Relaxed surfaces of LiTiW3N16Si8 (P63/mmc)

Miller indices refer to the conventional cell with roughly a = 5.8 Å, c = 20.9 Å. A slab's termination, or an adsorbate's site, needn't be the most stable one. Unless it was free, the lattice is the bulk crystal's, which may come from another functional.

A (10-10) slab (6 Li, 96 N, 48 Si, 6 Ti and 18 W atoms), relaxed in r2SCAN with the first 64 atoms held:
174
Lattice="5.8004 0 0 0 20.8437 0 0 0 29.8098" pbc="T T F"
Li 2.9 0 12.393
W 0 5.211 12.395
Ti 2.9 5.211 12.393
Li 2.9 10.422 12.393
W 0 15.633 12.392
Ti 2.9 15.633 12.393
Si 1.439 2.295 13.237
Si 4.361 2.295 13.237
N 1.449 3.987 13.231
N 4.352 3.987 13.231
N 1.449 6.435 13.231
N 4.352 6.435 13.231
Si 1.439 8.127 13.237
Si 4.361 8.127 13.237
N 1.47 12.124 13.219
N 4.33 12.124 13.219
N 1.47 19.141 13.219
N 4.33 19.141 13.219
N 2.9 1.703 14.044
N 2.9 8.719 14.044
N 0 1.739 14.068
N 0 8.682 14.068
Si 0 12.629 14.068
Si 2.9 12.717 14.08
N 0 14.359 14.068
N 2.9 14.409 14.069
N 0 16.907 14.068
N 2.9 16.857 14.069
Si 2.9 18.548 14.08
Si 0 18.637 14.068
W 1.449 5.211 14.904
W 4.352 5.211 14.904
W 1.452 15.633 14.906
W 4.349 15.633 14.906
Si 2.9 2.207 15.742
Si 0 2.295 15.73
N 2.9 3.937 15.742
N 0 3.987 15.74
N 0 6.435 15.74
N 2.9 6.485 15.742
Si 0 8.127 15.73
Si 2.9 8.215 15.742
N 2.9 12.161 15.742
N 2.9 19.104 15.742
N 0 12.124 15.766
N 0 19.141 15.766
N 1.43 1.703 16.591
N 4.371 1.703 16.591
N 1.43 8.719 16.591
N 4.371 8.719 16.591
Si 1.461 12.717 16.573
Si 4.34 12.717 16.573
N 1.452 14.409 16.579
N 4.349 14.409 16.579
N 1.452 16.857 16.579
N 4.349 16.857 16.579
Si 1.461 18.548 16.573
Si 4.34 18.548 16.573
Li 0 0 17.417
Ti 0 5.211 17.417
W 2.9 5.211 17.418
Li 0 10.422 17.417
Ti 0 15.633 17.417
W 2.9 15.633 17.415
Li 0 11.078 7.233
Ti 0 5.208 7.408
W 2.9 5.206 7.477
N 1.461 3.903 7.986
N 4.339 3.903 7.986
N 1.464 6.509 7.986
N 4.337 6.509 7.986
Si 1.37 2.118 8.141
Si 4.431 2.118 8.141
Si 1.386 8.298 8.132
Si 4.415 8.298 8.132
N 1.411 12.033 8.323
N 4.39 12.033 8.323
N 1.451 19.197 8.361
N 4.349 19.197 8.361
Si 2.9 12.542 8.926
N 2.9 1.755 8.986
N 2.9 8.654 9.002
Si 0 12.633 9.031
Si 0 18.695 8.99
Si 2.9 18.703 8.991
N 0 8.679 9.144
N 2.9 14.339 9.125
N 0 14.384 9.086
N 0 16.882 9.093
N 2.9 16.891 9.145
N 0 1.726 9.156
W 1.444 15.639 9.705
W 4.356 15.639 9.705
W 1.417 5.206 9.82
W 4.383 5.206 9.82
N 2.9 3.994 10.646
N 2.9 6.417 10.649
Si 2.9 2.275 10.656
N 0 3.961 10.722
N 0 6.453 10.719
Si 2.9 8.137 10.663
Si 0 2.205 10.772
Si 0 8.209 10.764
N 2.9 12.121 10.795
N 0 12.18 10.789
N 0 19.101 10.782
N 2.9 19.145 10.823
Si 1.449 12.704 11.518
Si 4.351 12.704 11.518
N 1.439 14.454 11.516
N 4.362 14.454 11.516
N 1.437 16.817 11.515
N 4.363 16.817 11.515
Si 1.44 18.567 11.518
Si 4.36 18.567 11.518
N 1.484 1.74 11.578
N 4.316 1.74 11.578
N 1.482 8.676 11.576
N 4.318 8.676 11.576
N 1.416 12.162 18.232
N 4.385 12.162 18.232
N 1.418 19.098 18.233
N 4.382 19.098 18.233
Si 1.451 2.282 18.292
Si 4.349 2.282 18.292
N 1.462 4.032 18.294
N 4.339 4.032 18.294
N 1.463 6.396 18.294
N 4.337 6.396 18.294
Si 1.46 8.145 18.292
Si 4.341 8.145 18.292
N 0 1.7 19.015
N 2.9 1.759 19.021
N 0 8.723 18.987
N 2.9 8.679 19.028
Si 2.9 12.627 19.038
Si 2.9 18.631 19.046
N 2.9 14.383 19.088
N 2.9 16.875 19.091
Si 0 18.559 19.147
Si 0 12.697 19.153
N 0 14.416 19.164
N 0 16.839 19.161
W 1.483 15.628 19.99
W 4.318 15.628 19.99
W 1.456 5.218 20.104
W 4.345 5.218 20.104
N 0 3.917 20.685
N 2.9 3.963 20.724
N 0 6.469 20.665
N 2.9 6.46 20.717
N 2.9 12.147 20.654
N 2.9 19.101 20.666
Si 2.9 2.211 20.778
Si 0 8.282 20.818
Si 2.9 8.273 20.82
N 0 12.177 20.824
N 0 19.076 20.808
Si 0 2.12 20.884
N 1.449 8.776 21.449
N 4.352 8.776 21.449
N 1.489 1.611 21.487
N 4.311 1.611 21.487
Si 1.531 12.54 21.668
Si 4.27 12.54 21.668
Si 1.514 18.72 21.678
Si 4.286 18.72 21.678
N 1.439 14.325 21.824
N 4.362 14.325 21.824
N 1.436 16.93 21.824
N 4.364 16.93 21.824
W 0 15.628 22.333
Ti 2.9 15.63 22.402
Li 2.9 0.656 22.577

A (11-20) slab (8 Li, 128 N, 64 Si, 8 Ti and 24 W atoms), relaxed in r2SCAN with the first 116 atoms held:
232
Lattice="10.0466 0 0 0 20.8437 0 0 0 24.9111" pbc="T T F"
N 0.825 1.703 10.311
N 5.849 1.703 10.27
Si 4.18 2.295 10.301
Si 9.203 2.295 10.28
N 4.185 3.987 10.292
N 9.209 3.987 10.289
W 2.512 5.211 10.292
W 7.536 5.211 10.289
N 4.185 6.435 10.292
N 9.209 6.435 10.289
Si 4.18 8.127 10.301
Si 9.203 8.127 10.28
N 0.825 8.719 10.311
N 5.849 8.719 10.27
N 4.198 12.124 10.27
N 9.221 12.124 10.311
Si 0.843 12.717 10.28
Si 5.867 12.717 10.301
N 0.838 14.409 10.289
N 5.861 14.409 10.292
W 2.511 15.633 10.289
W 7.534 15.633 10.292
N 0.838 16.857 10.289
N 5.861 16.857 10.292
Si 0.843 18.548 10.28
Si 5.867 18.548 10.301
N 4.198 19.141 10.27
N 9.221 19.141 10.311
Li 0 0 11.741
N 3.349 1.739 11.741
N 8.396 1.703 11.741
Si 6.698 2.207 11.741
Si 1.687 2.295 11.741
N 6.698 3.937 11.741
N 1.676 3.987 11.741
Ti 0 5.211 11.741
W 5.022 5.211 11.741
N 1.676 6.435 11.741
N 6.698 6.485 11.741
Si 1.687 8.127 11.741
Si 6.698 8.215 11.741
N 3.349 8.682 11.741
N 8.396 8.719 11.741
Li 0 10.422 11.741
N 1.651 12.124 11.741
N 6.698 12.161 11.741
Si 3.349 12.629 11.741
Si 8.36 12.717 11.741
N 3.349 14.359 11.741
N 8.37 14.409 11.741
Ti 0 15.633 11.741
W 5.025 15.633 11.741
N 3.349 16.907 11.741
N 8.37 16.857 11.741
Si 8.36 18.548 11.741
Si 3.349 18.637 11.741
N 1.651 19.141 11.741
N 6.698 19.104 11.741
N 0.825 1.703 13.17
N 5.849 1.703 13.211
Si 4.18 2.295 13.18
Si 9.203 2.295 13.201
N 4.185 3.987 13.189
N 9.209 3.987 13.192
W 2.512 5.211 13.189
W 7.536 5.211 13.192
N 4.185 6.435 13.189
N 9.209 6.435 13.192
Si 4.18 8.127 13.18
Si 9.203 8.127 13.201
N 0.825 8.719 13.17
N 5.849 8.719 13.211
N 4.198 12.124 13.211
N 9.221 12.124 13.17
Si 0.843 12.717 13.201
Si 5.867 12.717 13.18
N 0.838 14.409 13.192
N 5.861 14.409 13.189
W 2.511 15.633 13.192
W 7.534 15.633 13.189
N 0.838 16.857 13.192
N 5.861 16.857 13.189
Si 0.843 18.548 13.201
Si 5.867 18.548 13.18
N 4.198 19.141 13.211
N 9.221 19.141 13.17
Li 5.023 0 14.641
N 3.372 1.703 14.641
N 8.372 1.739 14.641
Si 1.674 2.207 14.641
Si 6.71 2.295 14.641
N 1.674 3.937 14.641
N 6.699 3.987 14.641
Ti 5.023 5.211 14.641
W 10.045 5.211 14.641
N 6.699 6.435 14.641
N 1.674 6.485 14.641
Si 6.71 8.127 14.641
Si 1.674 8.215 14.641
N 3.372 8.719 14.641
N 8.372 8.682 14.641
Li 5.023 10.422 14.641
N 6.674 12.124 14.641
N 1.674 12.161 14.641
Si 8.372 12.629 14.641
Si 3.336 12.717 14.641
N 3.347 14.409 14.641
N 8.372 14.359 14.641
W 0.002 15.633 14.641
Ti 5.023 15.633 14.641
N 3.347 16.857 14.641
N 8.372 16.907 14.641
Si 3.336 18.548 14.641
Si 8.372 18.637 14.641
N 1.674 19.104 14.641
N 6.674 19.141 14.641
N 8.698 3.656 6.816
N 8.698 6.766 6.816
N 1.349 14.077 6.816
N 1.349 17.188 6.816
N 3.833 3.831 7.093
N 3.833 6.591 7.093
N 6.213 14.253 7.093
N 6.213 17.013 7.093
N 0.78 1.72 7.434
W 7.848 5.211 7.435
N 0.78 8.702 7.434
N 9.266 12.141 7.434
W 2.198 15.633 7.435
N 9.266 19.124 7.434
N 5.743 1.584 7.53
Si 9.303 2.267 7.514
W 2.615 5.211 7.48
Si 9.303 8.154 7.514
N 5.743 8.838 7.53
N 4.304 12.006 7.53
Si 0.743 12.689 7.514
W 7.432 15.633 7.48
Si 0.743 18.576 7.514
N 4.304 19.26 7.53
Si 4.298 2.336 7.588
Si 4.298 8.086 7.588
Si 5.748 12.758 7.588
Si 5.748 18.508 7.588
Li 5.023 0 8.676
N 6.658 3.999 8.749
N 6.658 6.423 8.749
Li 5.023 10.422 8.676
N 3.389 14.421 8.749
N 3.389 16.845 8.749
Si 1.616 2.178 8.786
Si 6.67 2.254 8.765
Ti 5.023 5.211 8.777
W 10.019 5.211 8.829
Si 1.616 8.244 8.786
Si 6.67 8.168 8.765
Si 8.431 12.599 8.786
Si 3.376 12.676 8.765
W 0.028 15.633 8.829
Ti 5.023 15.633 8.777
Si 3.376 18.59 8.765
Si 8.431 18.666 8.786
N 3.313 1.729 8.881
N 8.343 1.755 8.86
N 1.604 3.968 8.852
N 1.604 6.454 8.852
N 3.313 8.692 8.881
N 8.343 8.667 8.86
N 1.704 12.177 8.86
N 6.734 12.151 8.881
N 8.442 14.389 8.852
N 8.442 16.876 8.852
N 1.704 19.089 8.86
N 6.734 19.114 8.881
N 5.846 1.697 16.046
N 5.846 8.725 16.046
N 4.201 12.118 16.046
N 4.201 19.147 16.046
N 0.81 1.715 16.092
Si 9.184 2.273 16.124
N 4.15 3.967 16.134
N 9.143 4.004 16.137
W 7.494 5.211 16.112
N 9.143 6.418 16.137
N 4.15 6.454 16.134
Si 9.184 8.148 16.124
N 0.81 8.707 16.092
N 9.237 12.137 16.092
Si 0.863 12.695 16.124
N 0.904 14.426 16.137
N 5.896 14.389 16.134
W 2.553 15.633 16.112
N 0.904 16.839 16.137
N 5.896 16.876 16.134
Si 0.863 18.57 16.124
N 9.237 19.129 16.092
Si 4.168 2.228 16.164
W 2.494 5.211 16.182
Si 4.168 8.194 16.164
Si 5.878 12.65 16.164
W 7.552 15.633 16.182
Si 5.878 18.616 16.164
Li 0 0 17.143
Li 0 10.422 17.143
Si 6.893 2.274 17.324
Si 1.892 2.382 17.328
Si 1.892 8.04 17.328
Si 6.893 8.148 17.324
Si 3.153 12.696 17.324
Si 8.154 12.803 17.328
Si 8.154 18.462 17.328
Si 3.153 18.57 17.324
W 5.1 5.211 17.429
W 4.946 15.633 17.429
N 3.332 1.64 17.476
N 8.392 1.611 17.455
Ti 0.159 5.211 17.525
N 3.332 8.782 17.476
N 8.392 8.81 17.455
N 1.655 12.033 17.455
N 6.715 12.062 17.476
Ti 9.888 15.633 17.525
N 1.655 19.232 17.455
N 6.715 19.204 17.476
N 1.522 3.921 17.744
N 6.547 3.887 17.652
N 1.522 6.501 17.744
N 6.547 6.535 17.652
N 3.5 14.309 17.652
N 8.524 14.343 17.744
N 8.524 16.923 17.744
N 3.5 16.957 17.652

A (10-12) slab (6 Li, 96 N, 48 Si, 6 Ti and 18 W atoms), relaxed in r2SCAN with the first 62 atoms held:
174
Lattice="5.8004 0 0 0 23.1385 0 0 0 28.2921" pbc="T T F"
N 0 2.162 11.872
N 2.9 2.206 11.895
N 1.47 8.382 12.071
N 4.33 8.382 12.071
Si 1.461 20.478 12.344
Si 4.34 20.478 12.344
Si 0 3.691 12.597
Si 2.9 3.765 12.646
N 1.449 13.368 12.627
N 4.352 13.368 12.627
W 0 11.902 12.849
N 0 15.755 12.849
N 0 19.593 12.814
Ti 0 0.332 12.85
W 2.9 0.331 12.852
Ti 2.9 11.901 12.85
N 2.9 15.778 12.887
N 2.9 19.616 12.851
Si 0 8.468 13.054
Si 2.9 8.542 13.104
N 1.452 22.004 13.074
N 4.349 22.004 13.074
Si 1.439 14.894 13.357
Si 4.361 14.894 13.357
N 1.43 3.851 13.63
N 4.371 3.851 13.63
N 0 10.027 13.806
N 2.9 10.071 13.829
N 1.452 1.071 14.137
N 4.349 1.071 14.137
N 0 7.277 14.365
N 2.9 7.32 14.36
Si 0 19.31 14.563
Si 2.9 19.395 14.59
Si 1.461 2.592 14.876
Si 4.34 2.592 14.876
N 0 12.322 14.912
N 2.9 12.276 14.892
Li 0 5.026 15.113
W 1.452 10.81 15.114
W 4.349 10.81 15.114
N 1.47 14.703 15.117
N 4.33 14.703 15.117
Li 2.9 16.595 15.113
N 1.47 18.487 15.109
N 4.33 18.487 15.109
W 1.452 22.38 15.112
W 4.349 22.38 15.112
Si 1.461 7.46 15.35
Si 4.34 7.46 15.35
N 0 20.869 15.314
N 2.9 20.915 15.334
Si 2.9 13.795 15.636
Si 0 13.88 15.663
N 2.9 2.732 15.866
N 0 2.776 15.861
N 1.452 8.982 16.089
N 4.349 8.982 16.089
N 0 0.025 16.42
N 2.9 23.12 16.397
N 1.43 6.201 16.596
N 4.371 6.201 16.596
N 0 4.257 7.386
N 1.447 10.514 7.63
N 4.354 10.514 7.63
Si 1.501 22.704 7.757
Si 4.299 22.704 7.757
Si 0 5.947 8.003
Si 2.9 6.498 8.077
N 1.488 15.335 8.084
N 4.312 15.335 8.084
N 1.455 1.224 8.342
N 4.346 1.224 8.342
N 2.9 17.796 8.317
N 0 21.931 8.309
Ti 2.9 2.599 8.44
W 0 2.744 8.397
Si 0 10.642 8.407
Si 2.9 10.621 8.38
N 2.9 21.867 8.408
Ti 0 14.195 8.46
W 2.9 14.186 8.497
N 0 17.841 8.463
Si 1.463 17.122 8.709
Si 4.337 17.122 8.709
N 1.492 6.023 9.099
N 4.309 6.023 9.099
N 2.9 12.282 9.214
N 0 12.28 9.259
N 1.452 3.33 9.677
N 4.348 3.33 9.677
N 2.9 9.442 9.88
N 0 9.511 9.867
Si 0 21.581 10.034
Si 2.9 21.493 10.075
Li 0 18.723 10.27
Si 1.446 4.887 10.4
Si 4.354 4.887 10.4
N 0 14.457 10.401
N 2.9 14.506 10.416
W 1.453 1.438 10.553
W 4.347 1.438 10.553
W 1.434 12.967 10.59
W 4.367 12.967 10.59
N 1.437 16.832 10.58
N 4.364 16.832 10.58
N 1.424 20.705 10.597
N 4.376 20.705 10.597
Li 2.9 7.344 10.708
Si 1.438 9.638 10.773
Si 4.363 9.638 10.773
N 0 23.127 10.77
N 2.9 23.082 10.81
Si 0 16.046 11.115
Si 2.9 16.14 11.144
N 0 4.947 11.378
N 2.9 4.995 11.385
N 1.442 11.169 11.565
N 4.359 11.169 11.565
Si 1.438 18.293 16.873
Si 4.362 18.293 16.873
Si 2.9 1.543 17.188
Si 0 1.591 17.213
N 1.459 11.181 17.176
N 4.342 11.181 17.176
Ti 0 9.731 17.327
N 2.9 17.399 17.269
N 0 17.462 17.266
W 2.9 9.718 17.398
N 0 13.573 17.386
N 2.9 13.583 17.376
W 0 21.305 17.375
Ti 2.9 21.306 17.433
Si 0 6.339 17.607
Si 2.9 6.28 17.582
N 1.476 19.823 17.672
N 4.324 19.823 17.672
Si 1.462 12.737 17.903
Si 4.339 12.737 17.903
N 1.456 1.634 18.101
N 4.344 1.634 18.101
N 0 7.912 18.285
N 2.9 7.856 18.314
N 1.449 21.993 18.7
N 4.351 21.993 18.7
Si 2.9 16.488 18.793
N 0 5.297 18.996
N 2.9 5.275 19.006
Si 0 17.101 19.007
N 1.397 16.206 19.374
N 4.403 16.206 19.374
Si 1.431 0.515 19.534
Si 4.369 0.515 19.534
W 1.38 8.498 19.635
W 4.421 8.498 19.635
N 2.9 9.985 19.563
N 1.436 12.448 19.626
N 4.364 12.448 19.626
N 0 18.703 19.717
Li 0 14.763 19.809
W 1.314 20.224 19.771
W 4.486 20.224 19.771
Si 1.446 5.558 19.979
Si 4.354 5.558 19.979
Si 0 11.61 19.953
N 0 9.966 20.119
N 2.9 0.632 20.334
N 0 0.687 20.358
Si 2.9 11.568 20.473
N 2.9 19.915 20.7
N 1.469 7.088 20.772
N 4.331 7.088 20.772
N 0 21.05 20.825
Li 2.9 0.25 22.092

A (10-11) slab (6 Li, 96 N, 48 Si, 6 Ti and 18 W atoms), relaxed in r2SCAN with the first 103 atoms held:
174
Lattice="5.8004 0 0 2.9002 21.4404 0 0 0 31.8321" pbc="T T F"
N 2.9 16.044 11.738
N 5.8 15.995 11.728
Si 5.8 17.637 12.135
Si 2.9 17.726 12.143
Ti 2.9 3.889 12.253
W 5.8 3.889 12.255
N 1.47 7.493 12.273
N 4.33 7.493 12.273
N 2.9 10.997 12.268
N 5.8 11.038 12.254
W 4.352 14.609 12.254
W 7.249 14.609 12.254
Si 1.439 0.857 12.39
Si 4.361 0.857 12.39
N 1.449 2.503 12.781
N 4.352 2.503 12.781
N 2.9 0.092 13.036
N 5.8 0.122 13.068
Si 4.361 11.384 13.192
Si 7.24 11.384 13.192
N 1.449 4.882 13.355
N 4.352 4.882 13.355
Li 2.9 8.955 13.474
N 4.352 13.027 13.594
N 7.249 13.027 13.594
Si 1.439 6.526 13.756
Si 4.361 6.526 13.756
N 2.9 17.818 13.912
N 5.8 17.788 13.881
N 4.352 15.407 14.167
N 7.249 15.407 14.167
Si 4.361 17.053 14.558
Si 7.24 17.053 14.558
W 1.449 3.301 14.694
W 4.352 3.301 14.694
N 2.9 6.913 14.68
N 5.8 6.871 14.695
N 1.47 10.417 14.676
N 4.33 10.417 14.676
Ti 2.9 14.021 14.695
W 5.8 14.021 14.694
Si 2.9 0.184 14.805
Si 5.8 0.273 14.814
N 2.9 1.866 15.211
N 5.8 1.915 15.221
N 4.33 20.935 15.513
N 7.271 20.935 15.513
Si 5.8 10.708 15.619
Si 2.9 10.791 15.652
N 2.9 4.343 15.808
N 5.8 4.295 15.794
Li 2.9 19.087 15.916
N 2.9 12.438 16.038
N 5.8 12.39 16.025
Si 5.8 5.942 16.18
Si 2.9 6.025 16.213
N 4.33 17.238 16.32
N 7.271 17.238 16.32
N 2.9 14.818 16.611
N 5.8 14.867 16.621
Si 2.9 16.46 17.018
Si 5.8 16.549 17.027
W 2.9 2.712 17.139
Ti 5.8 2.712 17.137
N 2.9 9.861 17.138
W 4.349 13.432 17.138
W 7.252 13.432 17.138
N 1.43 6.316 17.156
N 4.371 6.316 17.156
N 5.8 9.82 17.152
Si 4.361 21.12 17.274
Si 7.24 21.12 17.274
N 1.452 1.326 17.665
N 4.349 1.326 17.665
N 2.9 20.355 17.92
N 5.8 20.385 17.951
Si 1.461 10.207 18.076
Si 4.34 10.207 18.076
N 1.452 3.706 18.238
N 4.349 3.706 18.238
Li 5.8 7.778 18.358
N 4.349 11.85 18.477
N 7.252 11.85 18.477
Si 1.461 5.349 18.64
Si 4.34 5.349 18.64
N 2.9 16.611 18.764
N 5.8 16.641 18.796
N 4.349 14.23 19.051
N 7.252 14.23 19.051
Si 4.34 15.876 19.442
Si 7.261 15.876 19.442
W 1.452 2.124 19.578
W 4.349 2.124 19.578
N 2.9 5.695 19.578
N 5.8 5.736 19.564
N 1.43 9.24 19.559
N 4.371 9.24 19.559
W 2.9 12.844 19.577
Ti 5.8 12.844 19.579
Si 2.9 20.448 19.689
Si 5.8 20.536 19.697
N 2.9 0.738 20.104
N 5.8 0.689 20.094
Si 1.377 1.994 7.4
Si 4.424 1.994 7.4
Ti 5.801 5.15 7.42
W 2.9 5.138 7.49
N 1.463 3.747 7.673
N 4.338 3.747 7.673
N 2.901 1.396 8.128
N 5.801 1.337 8.271
N 1.463 6.271 8.297
N 4.338 6.271 8.297
Si 1.373 7.969 8.864
Si 4.427 7.969 8.864
W 1.421 4.548 9.759
W 4.38 4.548 9.759
N 2.9 8.109 9.775
Si 2.9 1.475 9.894
N 5.8 8.093 9.938
N 4.348 11.598 9.9
N 7.253 11.598 9.9
Si 5.801 1.408 9.968
N 5.801 3.126 10.321
N 2.9 3.165 10.262
N 1.472 0.767 10.634
N 4.328 0.767 10.634
Si 2.9 11.888 10.669
Si 5.8 11.896 10.664
N 2.9 5.519 10.858
N 5.8 5.526 10.935
Li 5.8 19.692 10.912
Si 2.9 7.192 11.263
N 5.8 13.564 11.32
Si 5.8 7.226 11.381
N 2.9 13.555 11.361
N 4.379 18.414 11.609
N 7.222 18.414 11.609
N 4.379 19.758 20.222
N 7.222 19.758 20.222
N 2.9 3.155 20.52
N 5.8 3.202 20.496
Si 2.9 9.507 20.457
Si 5.8 9.547 20.563
N 2.9 11.207 20.896
Li 5.8 18.463 20.887
N 5.8 11.218 20.973
Si 2.9 4.795 21.113
Si 5.8 4.865 21.216
N 4.372 15.967 21.198
N 7.229 15.967 21.199
N 2.9 13.609 21.51
N 5.8 13.568 21.572
N 2.9 8.65 21.907
Si 2.9 15.325 21.865
Si 5.8 15.258 21.937
N 1.486 5.164 21.97
N 4.314 5.164 21.97
N 5.8 8.633 22.04
W 4.321 12.186 22.072
W 7.28 12.186 22.072
Si 1.512 8.754 22.974
Si 4.289 8.754 22.974
Li 2.9 5.779 23.276
N 1.435 10.461 23.539
N 4.366 10.461 23.539
N 2.9 15.391 23.564
N 5.8 15.335 23.703
N 4.364 12.98 24.162
N 7.237 12.98 24.162
W 5.8 11.589 24.349
Ti 2.9 11.578 24.411
Si 4.279 14.734 24.432
Si 7.321 14.734 24.432
